Relaxed structures from a DFT study of interstitial H in amorphous In-Ga oxide (In:Ga = 2:1)

They can include metastable forms and reference structures, such as a clean host or a free molecule. Learned potentials proposed many of the starting structures, and made any amorphous part.

A periodic cell (Ga24HIn48O108, charge +1), relaxed in HSE06:
181
Lattice="13.1928 0 0 0 13.1928 0 0 0 13.1928" pbc="T T T"
O 9.313 3.244 0.135
O 12.443 8.033 0.127
O 4.574 10.553 0.09
In 11.256 12.203 0.122
O 3.998 2.832 0.189
In 1.27 6.935 0.205
In 8.311 9.225 0.316
In 4.745 7.142 0.419
Ga 0.395 1.688 0.48
In 0.455 9.798 0.461
O 6.656 2.597 0.567
O 9.596 0.491 0.729
In 3.217 12.011 0.681
In 8.048 12.316 0.681
Ga 10.921 7.033 0.912
O 6.647 8.034 0.886
O 1.813 0.381 1.231
Ga 10.697 4.122 1.226
O 12.35 0.576 1.272
Ga 5.28 3.662 1.283
O 5.535 5.416 1.281
In 7.508 6.107 1.331
O 4.633 0.309 1.438
O 1.425 2.985 1.497
O 7.21 10.671 1.589
O 12.056 10.811 1.577
O 1.739 10.866 1.639
O 9.616 5.755 1.68
In 8.37 2.095 1.768
O 3.886 8.289 1.861
In 5.344 9.73 1.857
O 12.16 4.937 2.14
O 1.148 7.446 2.244
O 9.171 8.868 2.177
In 3.089 1.712 2.336
O 7.403 0.254 2.435
O 10.337 2.651 2.359
In 0.359 12.385 2.395
Ga 0.264 3.781 2.675
O 11.351 7.591 2.661
O 4.242 11.367 2.812
O 4.583 3.09 2.859
In 10.897 9.776 2.945
Ga 5.622 12.765 2.968
Ga 11.353 1.316 3.16
O 7.437 3.174 3.313
O 7.387 6.434 3.35
In 2.715 7.93 3.529
O 12.831 2.346 3.649
In 12.96 6.573 3.626
In 9.586 6.464 3.679
In 7.95 9.746 3.684
O 11.893 12.811 3.664
O 9.433 11.166 3.79
O 1.085 4.871 3.875
O 5.964 8.971 3.889
Ga 2.807 11.091 3.96
O 4.913 0.815 4.122
Ga 5.869 2.469 4.124
O 4.106 6.45 4.14
Ga 5.866 7.058 4.143
O 2.276 1.211 4.195
O 1.13 11.715 4.203
O 6.617 11.69 4.234
O 9.822 1.324 4.433
In 8.412 12.884 4.406
O 9.616 4.556 4.471
Ga 8.682 2.938 4.708
O 11.933 9.654 4.733
O 2.96 9.495 4.825
O 9.1 8.109 4.86
O 7.226 1.537 5.218
In 2.662 5.28 5.189
O 11.472 6.469 5.178
O 1.318 7.133 5.194
In 12.481 11.575 5.291
Ga 3.497 0.524 5.412
In 0.796 2.206 5.391
O 5.313 3.654 5.521
In 5.565 10.509 5.573
O 3.639 11.859 5.555
O 6.397 6.884 5.934
In 10.967 4.558 5.993
H 4.889 2.975 6.093
O 2.343 3.46 6.073
In 10.864 8.398 6.09
O 7.494 9.709 6.135
Ga 7.871 7.907 6.32
O 12.218 2.866 6.37
In 10.384 1.156 6.538
O 9.29 3.017 6.483
O 12.053 13.175 6.543
O 8.778 12.87 6.56
O 4.457 1.388 6.753
O 1.797 0.918 6.865
Ga 0.88 7.526 6.944
In 6.533 0.713 6.978
In 5.536 5.192 6.953
O 3.595 6.076 6.988
In 2.542 10.54 6.95
O 0.513 11.082 7.11
O 4.588 9.719 7.23
O 10.493 10.229 7.203
O 6.322 11.839 7.295
O 9.262 7.58 7.472
In 8.533 11.012 7.493
Ga 2.955 2.336 7.567
O 12.404 8.136 7.569
O 0.752 5.936 7.878
O 2.096 8.63 7.86
O 7.225 4.749 7.972
O 11.018 4.792 8.02
In 4.09 7.847 8.008
In 0.366 13.04 7.989
O 4.176 3.789 8.134
In 12.143 10.098 8.441
In 12.259 3.132 8.488
In 8.675 3.262 8.478
O 3.377 11.759 8.532
O 7.215 1.708 8.624
O 10.313 1.866 8.571
O 1.414 3.166 8.591
Ga 5.135 11.152 8.563
In 2.423 5.018 8.669
O 5.871 7.113 8.726
In 12.211 6.136 9.087
O 8.118 9.704 9.148
Ga 9.291 8.173 9.211
O 12.758 1.316 9.296
O 12.088 11.993 9.403
O 3.375 1.524 9.522
Ga 7.027 5.678 9.551
O 3.055 6.878 9.733
O 8.933 12.271 9.837
In 10.704 0.352 9.899
O 0.463 9.957 9.932
O 5.554 12.556 9.874
In 4.761 3.117 9.975
O 5.01 9.947 9.983
Ga 3.492 12.912 10.001
O 10.538 6.968 10.058
O 1.514 12.848 10.103
In 1.349 1.847 10.218
O 8.486 4.44 10.239
O 8.004 7.159 10.247
O 10.462 9.576 10.223
O 12.461 4.293 10.27
In 1.671 8.351 10.326
In 7.368 0.512 10.353
In 6.389 8.482 10.364
O 5.648 4.945 10.563
O 13.165 7.236 10.581
O 3.09 4.303 10.702
Ga 0.253 11.634 10.67
Ga 8.948 10.647 10.773
Ga 4.115 5.983 11.051
O 8.938 1.711 11.203
O 6.079 2.121 11.155
In 11.571 8.286 11.428
In 9.345 6.001 11.55
O 5.071 7.47 11.618
In 5.524 11.232 11.632
O 7.383 9.936 11.675
O 11.368 0.477 11.813
In 7.656 3.406 11.949
O 3.827 12.846 11.89
O 1.241 2.252 12.147
Ga 12.399 4.385 12.068
O 6.77 12.858 12.341
O 1.785 8.69 12.405
O 12.968 11.318 12.363
Ga 10.269 1.767 12.606
O 7.715 5.4 12.623
In 2.391 3.94 12.731
O 9.495 11.069 12.697
In 5.218 1.133 12.806
O 11.06 5.508 12.757
O 3.179 5.972 12.81
O 9.801 7.852 12.755
O 0.682 5.08 12.852
O 11.896 2.912 13.122

A periodic cell (Ga24HIn48O108, charge +1), relaxed in r2SCAN:
181
Lattice="13.1928 0 0 0 13.1928 0 0 0 13.1928" pbc="T T T"
O 9.286 3.247 0.132
In 1.238 6.94 0.09
O 12.423 8.078 0.114
O 4.559 10.474 0.079
O 3.947 2.77 0.239
In 8.305 9.217 0.335
In 11.319 12.188 0.257
In 4.691 7.149 0.38
Ga 0.311 1.692 0.485
O 6.598 2.613 0.599
In 3.219 11.957 0.662
In 8.076 12.312 0.708
O 9.608 0.522 0.813
In 0.548 9.696 0.77
Ga 10.921 7.086 0.881
O 6.62 8.023 0.863
O 1.724 0.311 1.098
Ga 10.707 4.201 1.244
Ga 5.213 3.657 1.328
O 5.489 5.404 1.261
In 7.48 6.093 1.308
O 4.605 0.29 1.423
O 12.3 0.644 1.497
O 1.392 2.928 1.52
O 7.195 10.679 1.601
O 9.626 5.798 1.665
In 8.343 2.127 1.778
O 12.161 10.925 1.808
O 3.835 8.242 1.868
In 5.337 9.669 1.867
O 1.878 10.862 1.889
O 1.069 7.76 2.102
In 3.047 1.642 2.212
O 12.195 5.057 2.192
O 9.144 8.885 2.215
O 7.366 0.269 2.439
O 10.287 2.794 2.42
O 11.334 7.667 2.64
In 0.492 12.474 2.592
Ga 0.397 3.968 2.671
O 4.31 11.337 2.825
O 4.348 3.188 2.914
In 10.879 9.788 2.985
Ga 5.612 12.746 2.962
Ga 11.412 1.496 3.149
O 7.379 3.16 3.326
O 7.42 6.407 3.325
O 1.49 5.177 3.525
In 12.967 6.715 3.588
In 2.676 7.745 3.574
O 12.784 2.673 3.718
In 9.575 6.528 3.663
In 7.952 9.822 3.726
O 9.469 11.279 3.73
O 6.008 8.934 3.85
Ga 2.76 10.899 3.83
O 2.204 0.785 3.964
O 4.195 6.38 4.033
O 12.369 0.098 4.073
O 4.911 0.859 4.082
Ga 5.912 7.028 4.127
Ga 5.83 2.515 4.252
O 1.076 11.41 4.348
O 6.599 11.691 4.276
O 9.834 1.312 4.408
In 8.345 12.932 4.381
In 3.303 4.531 4.505
O 9.507 4.633 4.542
Ga 8.684 2.96 4.708
O 3.226 9.381 4.764
O 11.85 9.715 4.804
O 9.084 8.161 4.879
O 1.057 7.519 5.076
In 0.626 1.64 5.198
O 11.434 6.516 5.16
Ga 3.494 0.39 5.308
O 7.213 1.634 5.318
O 5.207 3.911 5.258
In 12.462 11.578 5.449
In 5.423 10.385 5.472
O 3.609 11.751 5.495
O 2.253 3.149 5.679
O 6.381 6.892 5.934
In 10.891 4.682 6.042
In 10.834 8.427 6.139
O 7.426 9.706 6.118
Ga 7.84 7.912 6.334
O 12.594 3.275 6.392
H 0.215 3.82 6.413
O 9.442 2.977 6.468
O 8.684 12.834 6.536
In 10.245 1.004 6.589
O 12.096 0.126 6.674
O 4.365 1.204 6.727
O 1.741 0.768 6.795
In 5.515 5.101 6.88
O 3.599 6.034 6.937
Ga 0.82 7.542 6.88
In 2.502 10.525 6.926
In 6.419 0.694 7.01
O 10.449 10.325 7.21
O 0.45 11.061 7.246
Ga 2.917 2.335 7.281
O 4.558 9.696 7.257
O 6.294 11.813 7.321
O 9.251 7.586 7.484
In 8.417 10.992 7.516
O 12.349 8.132 7.655
O 0.688 5.903 7.759
O 7.251 4.735 7.911
In 4.097 7.782 7.928
O 2.04 8.618 7.878
O 4.15 3.677 8.001
O 10.95 4.763 8.097
In 0.412 13.01 8.165
O 1.461 3.14 8.414
In 8.704 3.274 8.461
In 2.447 5.026 8.505
In 12.038 10.118 8.53
O 7.211 1.72 8.619
O 10.339 1.834 8.586
In 12.202 3.106 8.555
Ga 5.096 11.116 8.565
O 3.326 11.721 8.55
O 5.919 7.133 8.709
In 12.255 6.145 9.103
Ga 9.298 8.166 9.234
O 8.08 9.677 9.172
O 12.803 1.354 9.403
Ga 7.029 5.684 9.489
O 12.07 12.004 9.548
O 3.392 1.452 9.606
O 3.058 6.833 9.681
O 8.931 12.26 9.839
In 4.776 3.044 9.858
O 5.546 12.54 9.881
In 10.695 0.377 10.03
O 4.975 9.933 10.013
Ga 3.454 12.851 10.04
O 10.61 7.011 10.076
In 1.446 1.972 10.191
O 8.498 4.433 10.229
O 8.029 7.137 10.246
O 10.437 9.594 10.213
O 0.21 9.82 10.165
O 1.481 12.772 10.177
In 7.365 0.495 10.348
O 12.542 4.277 10.289
In 1.708 8.351 10.31
In 6.39 8.475 10.347
O 5.638 4.891 10.462
O 3.066 4.213 10.639
O 0.09 7.103 10.683
Ga 8.944 10.651 10.797
Ga 0.217 11.586 10.839
Ga 4.112 5.923 10.985
O 6.104 2.123 11.149
O 9.028 1.647 11.192
In 11.724 8.39 11.373
In 9.373 6.027 11.548
O 5.082 7.402 11.577
In 5.536 11.215 11.648
O 7.396 9.942 11.695
O 11.455 0.472 11.949
In 7.64 3.425 11.94
O 3.836 12.799 11.918
O 1.153 2.288 12.139
Ga 12.423 4.363 12.087
O 1.815 8.743 12.417
O 6.792 12.86 12.355
O 7.702 5.419 12.594
O 13.065 11.275 12.577
Ga 10.276 1.762 12.67
In 2.387 3.92 12.704
O 3.156 5.941 12.729
O 9.8 7.876 12.736
O 9.543 11.084 12.74
In 5.222 1.123 12.789
O 11.074 5.483 12.773
O 0.66 5.026 12.988
O 11.881 2.915 13.188

A periodic cell (Ga24HIn48O108, charge +1), relaxed in HSE06:
181
Lattice="13.1928 0 0 0 13.1928 0 0 0 13.1928" pbc="T T T"
O 12.427 8.027 0.118
O 4.581 10.538 0.098
In 11.251 12.186 0.147
O 3.942 2.795 0.246
O 9.273 3.227 0.177
In 1.298 6.934 0.203
In 8.286 9.195 0.326
In 4.73 7.108 0.434
Ga 0.326 1.695 0.471
In 0.457 9.76 0.478
O 6.589 2.598 0.628
In 3.21 11.983 0.667
In 8.047 12.281 0.719
O 9.574 0.486 0.766
Ga 10.907 7.051 0.912
O 6.637 7.991 0.883
O 1.75 0.335 1.156
O 12.306 0.598 1.345
Ga 10.704 4.127 1.278
O 5.521 5.381 1.317
In 7.502 6.069 1.337
Ga 5.201 3.64 1.359
O 4.595 0.317 1.458
O 1.357 2.925 1.531
O 7.182 10.636 1.601
O 1.747 10.845 1.62
O 12.068 10.822 1.597
O 9.632 5.746 1.691
In 8.334 2.081 1.793
O 3.847 8.249 1.869
In 5.304 9.69 1.871
O 1.136 7.515 2.192
O 9.179 8.85 2.169
In 3.016 1.643 2.281
O 12.173 4.92 2.257
O 10.311 2.666 2.409
In 0.378 12.35 2.403
O 7.37 0.228 2.454
O 11.354 7.607 2.658
Ga 0.324 3.801 2.776
O 4.231 11.368 2.808
O 4.327 3.184 2.94
In 10.888 9.787 2.947
Ga 5.592 12.763 2.986
Ga 11.362 1.315 3.15
O 7.389 3.113 3.343
O 7.432 6.419 3.343
In 12.987 6.609 3.609
In 2.695 7.8 3.597
O 1.372 4.95 3.73
In 9.599 6.497 3.674
In 7.943 9.732 3.669
O 9.391 11.191 3.707
O 11.961 12.838 3.716
O 12.786 2.397 3.769
O 5.997 8.923 3.855
O 4.172 6.385 4.041
Ga 2.818 10.995 3.963
O 4.928 0.866 4.124
O 2.246 0.967 4.125
Ga 5.904 7.005 4.138
O 1.111 11.521 4.181
Ga 5.847 2.508 4.294
O 6.549 11.684 4.282
O 9.791 1.274 4.431
In 8.35 12.858 4.393
In 3.309 4.529 4.541
O 9.522 4.593 4.525
Ga 8.691 2.92 4.72
O 3.242 9.42 4.785
O 11.852 9.741 4.761
O 9.091 8.14 4.863
O 1.072 7.489 5.055
O 11.424 6.505 5.171
O 5.238 3.939 5.256
In 12.523 11.617 5.325
Ga 3.528 0.453 5.393
O 7.225 1.621 5.357
In 0.77 1.892 5.391
In 5.461 10.37 5.51
O 3.603 11.797 5.569
O 2.371 3.243 5.883
O 6.385 6.883 5.942
In 10.849 4.697 6.058
In 10.849 8.454 6.098
O 7.436 9.686 6.13
Ga 7.854 7.895 6.315
O 12.263 0.359 6.408
O 12.668 3.466 6.421
O 9.452 2.976 6.477
H 0.187 4.122 6.545
O 8.779 12.79 6.527
In 10.29 1.012 6.555
O 4.452 1.228 6.79
Ga 0.839 7.535 6.849
O 1.841 0.831 6.901
In 5.523 5.089 6.899
In 6.473 0.691 7.048
O 3.627 6.04 6.967
In 2.525 10.556 7.033
O 0.463 11.144 7.124
O 10.482 10.302 7.218
O 4.58 9.716 7.284
O 6.358 11.815 7.354
Ga 3.026 2.331 7.452
O 9.259 7.593 7.466
In 8.461 10.96 7.497
O 12.365 8.142 7.596
O 0.683 5.909 7.754
O 2.073 8.61 7.802
O 7.247 4.739 7.939
In 4.106 7.791 7.929
O 4.207 3.724 8.094
O 10.917 4.771 8.099
In 0.379 13.074 8.066
O 1.476 3.184 8.502
In 8.705 3.271 8.471
In 2.453 5.048 8.5
In 12.1 10.099 8.495
O 7.292 1.685 8.637
O 10.356 1.822 8.553
In 12.198 3.154 8.58
Ga 5.147 11.136 8.589
O 3.378 11.737 8.588
O 5.897 7.152 8.747
In 12.209 6.184 9.052
Ga 9.27 8.149 9.219
O 8.132 9.689 9.18
O 12.794 1.381 9.344
O 12.085 12.045 9.405
Ga 7.005 5.686 9.511
O 3.409 1.513 9.571
O 3.029 6.86 9.694
O 0.522 10.017 9.876
O 8.935 12.272 9.888
O 5.56 12.572 9.899
In 10.675 0.366 9.981
In 4.75 3.118 9.973
O 5.029 9.965 10.031
Ga 3.495 12.911 10.034
O 10.531 6.969 10.06
O 1.509 12.885 10.126
In 1.425 1.942 10.194
O 8.471 4.421 10.243
O 10.494 9.594 10.224
O 12.477 4.345 10.285
O 7.999 7.14 10.261
In 1.679 8.368 10.288
In 7.37 0.509 10.383
In 6.364 8.459 10.397
O 5.627 4.949 10.524
O 13.157 7.28 10.536
O 3.068 4.272 10.693
Ga 0.262 11.652 10.688
Ga 8.956 10.635 10.792
Ga 4.077 5.968 11.023
O 8.986 1.698 11.204
O 6.089 2.134 11.177
In 11.563 8.283 11.435
In 9.337 5.986 11.548
O 5.032 7.444 11.628
O 7.393 9.922 11.692
In 5.544 11.236 11.656
O 11.396 0.491 11.877
O 3.835 12.84 11.917
In 7.641 3.406 11.97
O 1.168 2.288 12.135
Ga 12.396 4.394 12.088
O 1.771 8.682 12.37
O 12.93 11.267 12.354
O 6.777 12.866 12.38
O 7.703 5.389 12.628
Ga 10.254 1.764 12.658
In 2.372 3.93 12.725
O 9.783 7.841 12.748
O 9.497 11.062 12.722
In 5.212 1.134 12.824
O 11.05 5.501 12.776
O 3.172 5.938 12.806
O 0.668 5.076 12.896
O 11.861 2.929 13.156

A periodic cell (Ga24HIn48O108, charge +1), relaxed in r2SCAN:
181
Lattice="13.1928 0 0 0 13.1928 0 0 0 13.1928" pbc="T T T"
O 9.292 3.278 0.115
In 1.224 6.942 0.056
O 12.448 8.107 0.121
O 4.545 10.486 0.076
O 3.945 2.789 0.295
In 8.31 9.251 0.328
In 11.312 12.228 0.251
In 4.681 7.181 0.365
Ga 0.328 1.697 0.476
O 6.606 2.642 0.619
In 0.541 9.765 0.701
In 3.214 11.977 0.664
In 8.073 12.341 0.714
O 9.61 0.547 0.801
Ga 10.925 7.107 0.876
O 6.616 8.056 0.857
O 1.735 0.341 1.126
Ga 10.688 4.229 1.198
O 5.486 5.437 1.252
In 7.478 6.132 1.294
O 4.605 0.299 1.426
Ga 5.229 3.689 1.35
O 12.313 0.667 1.515
O 1.406 2.967 1.513
O 7.184 10.713 1.604
O 9.627 5.824 1.656
In 8.363 2.145 1.786
O 12.155 10.962 1.802
O 3.842 8.267 1.873
In 5.342 9.694 1.863
O 1.861 10.868 1.875
O 12.198 5.149 2.145
O 1.121 7.57 2.143
In 3.065 1.666 2.246
O 9.125 8.936 2.212
O 7.374 0.289 2.449
O 10.317 2.815 2.37
Ga 0.297 3.96 2.553
O 11.302 7.72 2.62
In 0.486 12.53 2.631
O 4.299 11.35 2.823
O 4.362 3.239 2.955
In 10.867 9.826 2.982
Ga 5.621 12.757 2.961
Ga 11.4 1.529 3.175
O 7.365 3.161 3.323
O 7.417 6.4 3.32
In 12.901 6.822 3.594
In 2.701 7.781 3.584
O 12.747 2.758 3.696
In 9.566 6.489 3.681
In 7.955 9.845 3.74
O 1.37 4.996 3.779
Ga 2.76 10.915 3.835
O 9.481 11.297 3.776
O 6.002 8.954 3.856
O 2.149 0.86 3.985
O 4.844 0.873 4.039
O 4.206 6.375 3.995
Ga 5.927 7.055 4.127
O 12.374 0.17 4.152
Ga 5.839 2.476 4.243
O 1.066 11.419 4.332
O 6.604 11.715 4.275
O 9.819 1.362 4.385
In 8.363 12.955 4.433
O 9.552 4.573 4.483
In 3.51 4.521 4.612
Ga 8.628 2.967 4.728
H 1.099 4.684 4.663
O 3.201 9.398 4.787
O 11.866 9.656 4.791
O 9.09 8.139 4.873
O 11.435 6.449 5.137
O 1.087 7.454 5.076
In 0.592 1.793 5.24
Ga 3.439 0.407 5.31
O 7.181 1.563 5.278
O 5.374 3.901 5.312
In 12.452 11.532 5.447
In 5.456 10.43 5.495
O 3.602 11.768 5.485
O 2.293 3.227 5.698
O 6.383 6.927 5.933
In 10.967 4.501 5.955
In 10.838 8.363 6.146
O 7.466 9.74 6.099
O 12.137 2.693 6.348
Ga 7.851 7.94 6.338
In 10.394 1.141 6.546
O 9.278 3 6.489
O 8.735 12.918 6.575
O 4.357 1.22 6.701
O 1.715 0.794 6.776
O 11.901 12.971 6.844
In 5.581 5.135 6.932
O 3.643 6.023 6.891
Ga 0.845 7.549 6.887
In 2.535 10.52 6.932
In 6.429 0.707 7.021
O 10.429 10.219 7.231
O 0.501 11.012 7.246
Ga 2.916 2.324 7.309
O 4.588 9.697 7.254
O 6.303 11.824 7.309
O 9.238 7.563 7.492
In 8.469 11.049 7.504
O 12.378 8.128 7.642
O 0.748 5.932 7.786
O 7.295 4.766 7.944
In 4.117 7.776 7.912
O 2.077 8.61 7.881
O 4.159 3.687 7.99
O 11.09 4.781 7.987
In 0.393 12.979 8.126
O 1.449 3.136 8.405
In 12.279 3.094 8.451
In 8.679 3.245 8.495
In 2.472 5.014 8.492
In 12.05 10.123 8.51
O 3.357 11.733 8.535
O 10.317 1.869 8.608
Ga 5.122 11.124 8.57
O 7.082 1.78 8.665
O 5.931 7.128 8.707
In 12.282 6.127 9.094
Ga 9.313 8.2 9.22
O 8.081 9.709 9.153
O 12.801 1.326 9.363
Ga 7.069 5.703 9.518
O 3.387 1.459 9.558
O 12.076 11.971 9.576
O 3.09 6.824 9.667
In 4.827 3.023 9.819
O 8.935 12.286 9.842
O 5.556 12.548 9.883
In 10.724 0.381 9.979
O 4.979 9.943 10.016
Ga 3.465 12.862 10.027
O 10.632 7.018 10.055
In 1.428 1.938 10.176
O 8.527 4.456 10.242
O 10.431 9.598 10.223
O 0.211 9.793 10.175
O 1.496 12.76 10.153
O 12.554 4.248 10.26
O 8.05 7.174 10.252
In 1.723 8.331 10.295
In 6.403 8.496 10.335
In 7.362 0.511 10.367
O 5.673 4.882 10.46
O 3.109 4.207 10.623
O 0.112 7.079 10.709
Ga 8.945 10.671 10.788
Ga 0.236 11.575 10.821
Ga 4.145 5.915 10.971
O 8.976 1.687 11.201
O 6.087 2.137 11.185
In 11.738 8.388 11.357
In 9.392 6.048 11.54
O 5.105 7.402 11.565
O 7.398 9.962 11.69
In 5.534 11.231 11.653
O 11.431 0.497 11.924
In 7.631 3.453 11.943
O 3.832 12.823 11.913
O 1.198 2.262 12.135
Ga 12.435 4.364 12.053
O 1.827 8.752 12.415
O 6.782 12.873 12.365
Ga 10.259 1.784 12.641
O 7.713 5.452 12.588
O 13.079 11.334 12.568
In 2.414 3.923 12.664
O 3.161 5.955 12.707
O 9.819 7.899 12.733
O 9.54 11.108 12.744
In 5.218 1.144 12.809
O 11.092 5.498 12.759
O 0.673 5.011 12.974
O 11.902 2.927 13.171

A periodic cell (Ga24HIn48O108, charge +1), relaxed in HSE06:
181
Lattice="13.1928 0 0 0 13.1928 0 0 0 13.1928" pbc="T T T"
O 12.441 8.04 0.118
O 4.569 10.541 0.099
In 11.237 12.225 0.118
O 9.267 3.265 0.172
In 1.27 6.932 0.183
O 3.929 2.806 0.304
In 8.271 9.23 0.32
In 4.699 7.14 0.441
In 0.442 9.812 0.391
Ga 0.355 1.699 0.466
O 6.585 2.631 0.649
O 9.574 0.514 0.749
In 3.209 12.001 0.668
In 8.042 12.312 0.724
Ga 10.887 7.081 0.901
O 6.614 8.026 0.894
O 1.766 0.367 1.186
Ga 10.691 4.154 1.247
O 12.32 0.599 1.302
O 5.506 5.414 1.322
In 7.487 6.109 1.337
Ga 5.202 3.672 1.38
O 4.599 0.321 1.46
O 1.369 2.977 1.531
O 12.051 10.832 1.55
O 7.163 10.672 1.604
O 1.72 10.858 1.573
O 9.626 5.776 1.691
In 8.346 2.102 1.792
O 3.836 8.268 1.905
In 5.298 9.709 1.881
O 1.198 7.277 2.236
O 9.151 8.898 2.164
In 3.029 1.66 2.322
O 12.17 4.965 2.265
O 10.335 2.675 2.371
In 0.364 12.356 2.386
O 7.382 0.255 2.457
O 11.321 7.665 2.629
Ga 0.229 3.755 2.72
O 4.221 11.374 2.812
In 10.867 9.84 2.926
O 4.338 3.229 2.984
Ga 5.607 12.772 2.98
Ga 11.344 1.3 3.129
O 7.393 3.114 3.354
O 7.42 6.425 3.35
In 12.896 6.703 3.603
In 2.695 7.794 3.628
O 12.804 2.345 3.701
In 9.577 6.475 3.696
In 7.937 9.768 3.678
O 9.395 11.216 3.736
O 11.923 12.808 3.674
O 1.277 4.808 3.928
O 5.982 8.961 3.89
O 4.193 6.375 4.045
Ga 2.824 11.007 3.981
O 4.883 0.877 4.086
O 2.221 1.049 4.166
Ga 5.918 7.051 4.161
O 1.121 11.566 4.164
Ga 5.882 2.457 4.301
O 6.575 11.715 4.271
O 9.816 1.32 4.426
In 8.381 12.895 4.449
O 9.579 4.558 4.479
In 3.517 4.498 4.623
Ga 8.684 2.934 4.724
O 11.879 9.693 4.718
O 3.123 9.423 4.834
H 1.09 4.575 4.852
O 9.091 8.139 4.859
O 1.076 7.39 5.061
O 11.41 6.476 5.152
O 7.224 1.523 5.319
O 5.388 3.902 5.324
In 12.514 11.573 5.306
Ga 3.494 0.471 5.404
In 0.698 1.931 5.443
In 5.541 10.468 5.576
O 3.632 11.813 5.562
O 2.357 3.334 5.888
In 10.925 4.578 6.01
O 6.399 6.926 5.961
In 10.853 8.435 6.09
O 7.5 9.741 6.13
Ga 7.871 7.94 6.33
O 12.262 0.174 6.413
O 12.257 2.956 6.364
In 10.427 1.156 6.53
O 9.312 3.005 6.493
O 8.873 12.86 6.565
O 4.458 1.272 6.761
O 1.857 0.856 6.885
In 5.585 5.121 6.947
O 3.671 6.034 6.93
Ga 0.852 7.528 6.86
In 2.559 10.523 7
In 6.48 0.725 7.072
O 0.515 11.092 7.117
O 10.527 10.295 7.189
O 4.615 9.716 7.278
O 6.363 11.841 7.336
Ga 3.024 2.343 7.457
O 9.268 7.629 7.479
In 8.54 11.026 7.501
O 12.381 8.139 7.573
O 0.718 5.939 7.799
O 2.101 8.591 7.808
In 4.128 7.787 7.916
O 7.289 4.78 7.974
O 10.98 4.795 8.042
In 0.412 13.036 8.035
O 4.211 3.741 8.089
O 1.474 3.183 8.489
In 12.291 3.162 8.471
In 8.716 3.28 8.503
In 2.463 5.049 8.477
In 12.142 10.091 8.46
O 10.347 1.861 8.565
Ga 5.164 11.15 8.593
O 3.397 11.746 8.562
O 7.224 1.745 8.674
O 5.906 7.157 8.758
In 12.211 6.164 9.053
Ga 9.283 8.19 9.229
O 8.145 9.74 9.165
O 12.806 1.357 9.297
O 12.104 12.023 9.383
O 3.404 1.52 9.545
Ga 7.033 5.71 9.545
O 3.059 6.847 9.682
In 10.725 0.377 9.921
O 0.51 9.981 9.902
O 8.951 12.307 9.887
O 5.571 12.586 9.893
In 4.766 3.115 9.956
O 5.028 9.982 10.035
Ga 3.507 12.918 10.016
O 10.538 6.977 10.059
O 1.527 12.873 10.104
In 1.409 1.928 10.182
O 10.487 9.6 10.226
O 12.485 4.313 10.258
O 8.487 4.457 10.265
O 8.008 7.185 10.275
In 1.69 8.336 10.271
In 7.375 0.536 10.398
In 6.358 8.477 10.405
O 5.647 4.949 10.531
O 13.166 7.255 10.55
O 3.091 4.266 10.694
Ga 0.276 11.647 10.655
Ga 8.956 10.664 10.786
Ga 4.094 5.963 11.023
O 8.93 1.756 11.222
O 6.065 2.151 11.204
In 11.575 8.287 11.417
In 9.342 6.01 11.555
O 5.035 7.449 11.635
O 7.388 9.944 11.686
In 5.538 11.256 11.664
O 11.363 0.524 11.84
O 3.836 12.854 11.91
In 7.62 3.44 11.977
O 1.201 2.271 12.132
Ga 12.393 4.395 12.055
O 12.927 11.328 12.324
O 1.776 8.678 12.362
O 6.768 12.885 12.384
Ga 10.236 1.798 12.63
O 7.697 5.429 12.633
In 2.381 3.936 12.711
O 9.786 7.872 12.745
O 9.484 11.089 12.715
In 5.204 1.155 12.84
O 11.057 5.515 12.779
O 3.167 5.951 12.797
O 0.665 5.068 12.871
O 11.864 2.948 13.146
